Relaxed surfaces of SeO20Nd14 (P-3)

Miller indices refer to the conventional cell with roughly a = 10.2 Å, c = 6.3 Å. A slab's termination, or an adsorbate's site, needn't be the most stable one. Unless it was free, the lattice is the bulk crystal's, which may come from another functional.

A (12-31) slab (56 Nd, 80 O and 4 Se atoms), relaxed in r2SCAN with the first 64 atoms held:
140
Lattice="11.993 0 0 -2.0753 15.9903 0 0 0 26.2706" pbc="T T F"
O 7.612 9.29 10.744
O 4.495 6.987 10.817
O -1.279 11.554 10.767
O 1.907 13.88 10.766
Nd 9.161 0.429 11.417
Nd 0.449 2.829 11.41
Nd 3.578 4.957 11.409
Nd 6.734 7.245 11.386
Nd 9.827 9.5 11.388
Nd 4.126 14.069 11.423
O 3.185 2.297 11.644
O 6.239 4.551 11.608
O 9.384 6.903 11.631
Nd 0.953 11.849 11.558
Se 0 0 11.658
O 0.534 9.087 11.686
O 3.679 11.44 11.709
O 6.733 13.693 11.672
Nd 8.965 4.141 11.758
Nd 5.792 1.922 11.894
Nd 0.091 6.49 11.929
Nd 3.183 8.746 11.931
Nd 6.339 11.034 11.908
Nd 9.468 13.162 11.907
Nd 0.757 15.561 11.9
O 11.196 4.436 12.55
O 5.423 9.003 12.5
O 8.011 2.11 12.551
O 2.306 6.701 12.573
O 8.531 11.206 12.599
O -0.279 13.531 12.603
O 2.904 15.851 12.6
O 0.754 2.314 13.719
O 3.785 4.563 13.671
O 6.968 6.884 13.667
O 10.151 9.209 13.671
O 4.383 13.714 13.697
O 7.486 15.978 13.721
O 1.266 11.411 13.771
Nd 3.506 11.669 14.34
Nd 6.598 13.925 14.341
Nd 2.972 2.502 14.377
Nd 5.932 4.853 14.371
Nd 9.214 7.253 14.364
Nd 0.35 9.381 14.363
Nd 11.792 0.283 14.512
O 5.58 2.127 14.626
Se 8.764 4.424 14.612
O -0.044 6.721 14.598
O 3.01 8.975 14.561
O 6.155 11.327 14.584
O 9.298 13.511 14.64
Nd 5.736 8.565 14.712
O 0.45 15.864 14.663
Nd 2.563 6.346 14.848
Nd 8.315 1.596 14.861
Nd -0.396 3.995 14.854
Nd 8.855 10.914 14.883
Nd -0.045 13.17 14.885
Nd 3.11 15.458 14.862
O 4.782 6.534 15.505
O 7.967 8.86 15.503
O -0.923 11.125 15.527
O 2.194 13.427 15.454
O -0.758 14.203 7.818
O 4.519 0.422 7.864
O 7.615 2.668 7.867
O 10.765 4.94 7.858
O 8.16 11.834 7.856
O 1.971 7.133 7.981
O 5.145 9.459 7.981
Se 1.223 11.471 7.986
Nd 6.715 0.667 8.501
Nd 9.8 2.952 8.461
Nd 0.969 5.124 8.52
Nd 7.36 9.769 8.535
Nd 10.304 12.162 8.471
Nd 1.474 14.462 8.479
Nd 4.186 7.463 8.602
Nd -1.954 15.814 8.843
O 9.538 0.045 8.873
O 0.796 2.461 8.888
O 3.878 4.587 8.946
O 6.883 6.843 8.94
O 9.937 9.049 8.925
Nd 9.536 6.644 9.026
O 4.496 13.684 8.982
Nd 3.287 2.095 9.089
Nd 6.366 4.357 9.053
Nd 0.734 8.739 9.054
Nd 3.997 11.16 9.054
Nd 6.937 13.525 9.07
O 8.616 4.591 9.602
O 2.385 0.031 9.676
O 5.526 2.288 9.682
O -0.256 6.792 9.692
O 2.92 9.162 9.714
O 6.164 11.422 9.706
O 9.186 13.741 9.685
O 6.993 0.177 10.71
O 10.18 2.489 10.673
O 1.36 4.82 10.739
O 5.329 15.595 15.532
O 10.577 1.935 15.597
O 1.772 4.247 15.561
O 3.238 2.136 16.589
O 6.379 4.393 16.594
O 9.496 6.674 16.586
O 0.525 8.992 16.565
O 3.769 11.252 16.557
O 6.945 13.623 16.579
O -1.927 15.823 16.669
Nd 2.398 0.068 17.218
Nd 5.477 2.329 17.182
Nd -0.248 6.89 17.201
Nd 2.692 9.254 17.216
Nd 5.955 11.675 17.216
Nd 9.146 13.771 17.244
O 2.193 6.73 17.289
O 8.745 11.365 17.345
O -0.194 13.571 17.33
O 2.811 15.827 17.324
O 7.968 1.963 17.383
O 11.219 4.38 17.398
Nd 8.643 4.601 17.428
Nd -0.671 10.645 17.735
Nd 2.503 12.952 17.669
Nd 10.958 1.472 17.81
Nd 2.049 3.757 17.769
Nd 5.215 5.952 17.791
Nd 8.378 8.252 17.799
Nd 5.72 15.291 17.751
Se 5.466 8.943 18.284
O 1.544 10.955 18.289
O 4.717 13.281 18.29
O 1.149 1.757 18.404
O 4.245 4.003 18.407
O 10.522 8.581 18.415
O 7.917 15.474 18.413
O 7.447 6.211 18.453

A (0001) slab (28 Nd, 40 O and 2 Se atoms), relaxed in r2SCAN:
70
Lattice="10.2523 0 0 -5.1262 8.8788 0 0 0 26.2143" pbc="T T F"
O 8.04 0.452 7.647
O 1.498 1.69 7.647
O 5.841 6.737 7.647
O 5.126 2.96 7.839
O -1.495 4.3 7.875
O 2.149 5.434 7.875
O -0.655 8.023 7.875
Nd -0.731 2.189 8.201
Nd 3.595 7.151 8.201
Nd -2.865 8.417 8.201
Nd 5.928 0.892 8.526
Nd 2.935 3.299 8.526
Nd 6.516 4.688 8.526
Nd 0 5.919 8.591
Se 0 0 9.934
O 3.651 1.368 10.035
O 7.242 2.477 10.035
O 0.787 3.784 10.033
O 4.486 5.033 10.035
O -2.243 6.305 10.033
O 1.455 7.669 10.033
Nd -1.463 4.212 11.524
Nd 2.21 5.506 11.524
Nd -0.747 8.04 11.524
Nd 7.947 0.437 11.645
Nd 1.531 1.778 11.645
Nd 5.126 2.96 11.583
Nd 5.901 6.664 11.645
O 0 5.919 12.125
O -0.748 2.14 12.229
O 3.647 7.161 12.229
O -2.899 8.457 12.229
O 5.782 0.861 12.263
O 2.981 3.441 12.263
O 6.615 4.577 12.263
O 8.025 0.422 13.986
O 1.479 1.718 13.986
O -1.489 4.302 13.952
O 2.145 5.438 13.952
O 5.874 6.739 13.986
O -0.656 8.018 13.952
O 5.126 2.96 14.089
Nd -0.775 2.215 14.57
Nd 0 5.919 14.632
Nd 3.595 7.1 14.57
Nd -2.821 8.442 14.57
Nd 5.873 0.839 14.691
Nd 2.916 3.373 14.691
Nd 6.589 4.667 14.691
O 3.671 1.21 16.181
O 7.369 2.574 16.181
O 0.64 3.846 16.179
O 4.339 5.094 16.181
O -2.116 6.401 16.179
O 1.476 7.51 16.179
Se 0 0 16.281
Nd 5.126 2.96 17.623
Nd -1.39 4.191 17.689
Nd 2.192 5.58 17.689
Nd -0.802 7.987 17.689
Nd 7.991 0.462 18.013
Nd 1.531 1.728 18.013
Nd 5.857 6.689 18.013
O 5.781 0.856 18.339
O 2.977 3.445 18.339
O 6.621 4.578 18.339
O 0 5.919 18.375
O -0.715 2.142 18.567
O 3.629 7.189 18.567
O -2.914 8.427 18.567

A (11-21) slab (42 Nd, 60 O and 3 Se atoms), relaxed in r2SCAN with the first 41 atoms held:
105
Lattice="11.993 0 0 -1.1534 11.9374 0 0 0 28.5219" pbc="T T F"
O 8.808 0.314 11.985
Nd 9.021 3.048 12.173
O 3.982 1.185 12.3
O 11.239 2.37 12.265
Nd 6.201 0.508 12.393
O 6.413 3.241 12.58
Nd 6.548 5.916 12.732
O 8.763 5.248 12.849
O 1.432 4.139 12.874
Nd 3.678 3.397 13.139
O 3.848 6.152 13.184
O 6.224 8.134 13.347
Nd 4.032 8.843 13.276
O 10.953 6.946 13.383
Nd 1.199 6.346 13.557
O 1.372 8.982 13.706
Nd 1.679 11.76 13.802
O 8.408 9.898 13.954
O 3.826 11.026 13.989
Nd 10.639 9.073 14.133
Se 0 0 14.261
Nd 0.201 2.865 14.389
O 7.013 0.912 14.533
O 2.432 2.04 14.568
Nd 9.161 0.178 14.72
O 9.468 2.955 14.816
Nd 9.641 5.592 14.965
O -0.113 4.992 15.139
Nd 6.807 3.094 15.246
O 4.615 3.803 15.175
O 6.992 5.785 15.338
Nd 7.162 8.54 15.382
O 9.407 7.798 15.648
O 2.076 6.689 15.673
Nd 4.291 6.022 15.79
O 4.426 8.696 15.942
Nd 4.639 11.429 16.129
O 6.857 10.752 16.222
Nd 1.819 8.89 16.349
O -0.4 9.567 16.256
O 2.031 11.623 16.536
O 9.279 1.535 7.726
Nd 11.492 1.107 8.016
O 11.489 3.257 8.396
Nd 9.236 3.695 8.515
O 7.204 4.884 8.548
O 4.426 7.603 9.026
Nd 6.569 7.031 9.176
Nd 8.282 0.237 9.411
O 6.678 9.735 9.439
Se 3.162 3.582 9.499
O 2.012 10.442 9.467
O 9.349 11.652 9.453
Nd 4.29 9.849 9.732
O 5.759 0.524 9.949
O 0.803 1.32 9.931
Nd 6.03 3.474 10.003
O 8.103 2.519 10.103
Nd 3.086 0.623 10.218
O 10.159 4.508 10.526
Nd 0.338 3.614 10.597
Nd 3.282 6.38 10.571
O 5.52 5.605 10.721
O 0.79 6.639 11.052
O 7.828 7.315 11.072
Nd 0.859 9.164 11.118
O 3.078 8.529 11.27
Nd 11.539 0.05 11.427
Nd 10.083 6.679 11.382
O 10.421 9.236 11.629
Nd 7.497 9.541 11.775
O 5.265 10.206 11.806
O 0.675 11.364 11.761
O 5.575 1.731 16.716
Nd 3.342 2.396 16.747
O 10.164 0.573 16.761
O 0.418 2.702 16.893
Nd 0.756 5.258 17.14
Nd -0.7 11.888 17.095
O 7.762 3.409 17.252
Nd 9.981 2.774 17.404
O 3.011 4.622 17.45
O 10.049 5.299 17.47
O 5.32 6.333 17.801
Nd 10.501 8.324 17.925
Nd 7.557 5.558 17.951
O 0.68 7.429 17.996
Nd 7.754 11.314 18.304
O 2.737 9.418 18.419
Nd 4.809 8.463 18.519
O 10.036 10.618 18.591
O 5.081 11.413 18.573
Nd 6.55 2.089 18.79
Se 7.677 8.355 19.023
O 1.491 0.285 19.069
O 8.828 1.495 19.055
O 4.161 2.203 19.083
Nd 2.558 11.701 19.111
Nd 4.27 4.907 19.346
O 6.414 4.335 19.495
O 3.636 7.054 19.974
Nd 1.604 8.242 20.007
O -0.649 8.68 20.126
Nd -0.652 10.83 20.506
O 1.56 10.402 20.795

A (12-32) slab (70 Nd, 100 O and 5 Se atoms), relaxed in r2SCAN with the first 70 atoms held:
175
Lattice="11.993 0 0 -5.5356 20.7007 0 0 0 26.9522" pbc="T T F"
Nd 2.779 17.58 11.804
Nd -1.55 8.721 11.919
Nd 7.812 11.82 11.913
Nd 3.32 2.781 11.986
Nd 0.804 5.758 11.96
Nd 5.259 14.607 11.957
Nd 0.256 20.559 11.985
O 5.535 2.148 12.228
O 2.996 5.076 12.165
O 0.597 8.036 12.242
O -1.95 11.044 12.247
O 7.498 14.051 12.243
O 5.025 16.903 12.206
O 2.475 19.912 12.205
O 3.185 0.126 12.347
Se 7.611 8.983 12.335
O 5.086 11.99 12.315
O 2.609 14.868 12.287
O 0.044 17.84 12.323
O 0.619 3.099 12.384
O 7.724 3.916 12.428
O 10.136 5.976 12.356
O 5.179 6.923 12.424
O 2.631 9.93 12.428
O -2.306 15.819 12.443
O 10.197 1.064 12.464
O 0.233 12.891 12.505
O -4.782 18.755 12.465
Nd 9.963 3.36 12.713
Nd 2.425 12.209 12.711
Nd -0.091 15.186 12.685
Nd -2.563 18.108 12.686
Nd 7.41 6.147 12.757
Nd 4.779 9.246 12.752
Nd 0.449 0.387 12.867
Nd 3.933 5.863 14.086
Nd 8.965 0.103 14.195
Nd 6.412 2.889 14.239
Nd -3.578 14.741 14.242
Nd 6.061 17.705 14.2
Nd 1.41 8.842 14.266
Nd -1.063 11.764 14.267
O -1.386 14.059 14.447
O 8.651 2.334 14.524
O 6.179 5.186 14.488
O 3.629 8.195 14.487
O 1.152 11.131 14.509
O -3.785 17.02 14.524
O 5.661 20.028 14.528
O 6.239 0.273 14.597
O 3.763 3.15 14.568
O 1.198 6.123 14.605
O -1.198 9.11 14.629
O 5.754 14.96 14.637
Se 3.229 17.967 14.617
O 10.841 4.102 14.724
O 8.364 7.038 14.747
O 5.814 10.047 14.746
O 8.23 12.083 14.665
O 3.342 12.899 14.71
O 0.797 15.906 14.706
O -1.751 18.914 14.71
O 1.386 1.174 14.787
Nd 3.578 0.491 14.992
Nd 1.063 3.469 14.966
Nd -1.41 6.391 14.968
Nd 5.581 12.344 14.995
Nd 3.028 15.13 15.039
Nd 0.396 18.229 15.033
Nd 8.06 9.37 15.148
Se -1.117 11.919 7.462
O 8.231 9.462 7.918
O 1.079 3.598 7.988
O -1.317 6.526 7.954
O 5.834 12.492 7.993
O 3.299 15.459 7.986
O 0.505 18.219 7.954
O 3.972 0.882 8.063
O 3.396 5.442 8.195
O 0.951 8.376 8.232
Nd -1.292 8.846 8.203
Nd 8.043 11.644 8.195
Nd 5.343 14.632 8.222
Nd 2.723 17.78 8.216
O 2.749 20.084 8.208
Nd 0.498 20.499 8.245
Nd 3.25 3.171 8.253
Nd 1.068 6.075 8.271
Se 6.399 20.519 9.229
Nd 7.144 8.466 9.563
Nd 0.017 2.804 9.748
Nd 9.626 5.666 9.723
Nd -2.724 20.588 9.732
Nd 4.673 11.448 9.833
Nd 2.091 14.408 9.754
Nd -0.5 17.362 9.819
O 6.593 15.649 9.88
O 9.389 7.948 10.017
O 6.886 10.837 10.031
O 4.344 13.836 10.037
O 1.722 16.728 10.009
O 6.913 0.969 10.096
O 2.245 2.052 10.103
O -0.163 5.044 10.07
O -3.024 12.785 10.131
O 4.044 18.421 10.084
O -0.645 19.666 10.073
Nd 9.095 0.165 10.236
O 9.509 3.071 10.199
O 4.588 3.74 10.151
O 7.09 5.908 10.178
O 4.494 9.098 10.195
O -0.446 9.835 10.22
Nd 4.231 6.062 10.262
O 2.062 6.797 10.287
Nd 1.782 9.065 10.271
O 2.111 12.067 10.274
O -0.561 14.905 10.299
O -2.954 17.617 10.271
Nd -0.717 12.096 10.429
Nd 6.829 3.251 10.505
Nd -3.131 15.072 10.504
Nd 6.331 17.88 10.513
Nd 9.569 3.049 16.42
Nd 4.52 9.074 16.417
Nd 1.995 11.848 16.426
Nd -0.492 14.831 16.36
Nd 0.15 0.183 16.66
Nd 7.275 6.114 16.682
O 1.811 9.428 16.731
O -0.621 12.171 16.734
O -3.125 14.903 16.744
Nd -2.904 17.902 16.658
O -3.212 20.144 16.686
O 9.297 0.217 16.828
O -0.221 2.496 16.816
O 6.868 3.127 16.783
O -0.653 17.071 16.839
O 6.39 17.851 16.789
O 4.53 1.21 16.895
O 2.127 4.188 16.866
O 9.457 5.293 16.865
O -0.489 7.293 16.894
O 6.797 8.537 16.889
O 6.534 13.154 16.908
O 4.001 16.103 16.943
O 1.446 19.043 16.944
O 9.14 10.213 16.953
O 1.791 14.195 17.033
Nd 6.76 0.675 17.148
Nd -0.644 9.572 17.104
O 4.277 11.336 17.087
Nd -3.228 12.494 17.096
Nd 6.259 15.53 17.062
Nd 4.353 3.457 17.181
Nd 1.58 6.349 17.198
Nd 3.656 18.541 17.369
Se 4.441 6.44 17.749
Nd 3.275 0.221 18.675
Nd 1.117 3.086 18.695
Nd -1.64 6.457 18.707
Nd 8.133 9.159 18.737
Nd 5.568 12.333 18.704
Nd 2.997 15.283 18.691
Nd 0.194 18.322 18.742
O 0.988 0.801 18.768
O 8.105 6.877 18.752
O -2.061 18.586 18.769
O 0.411 5.363 18.894
O 3.292 2.653 18.961
O -1.633 8.745 19.005
O 7.584 11.509 18.969
O 5.113 14.518 18.987
O 0.21 20.513 18.992
O 2.478 17.388 19.057
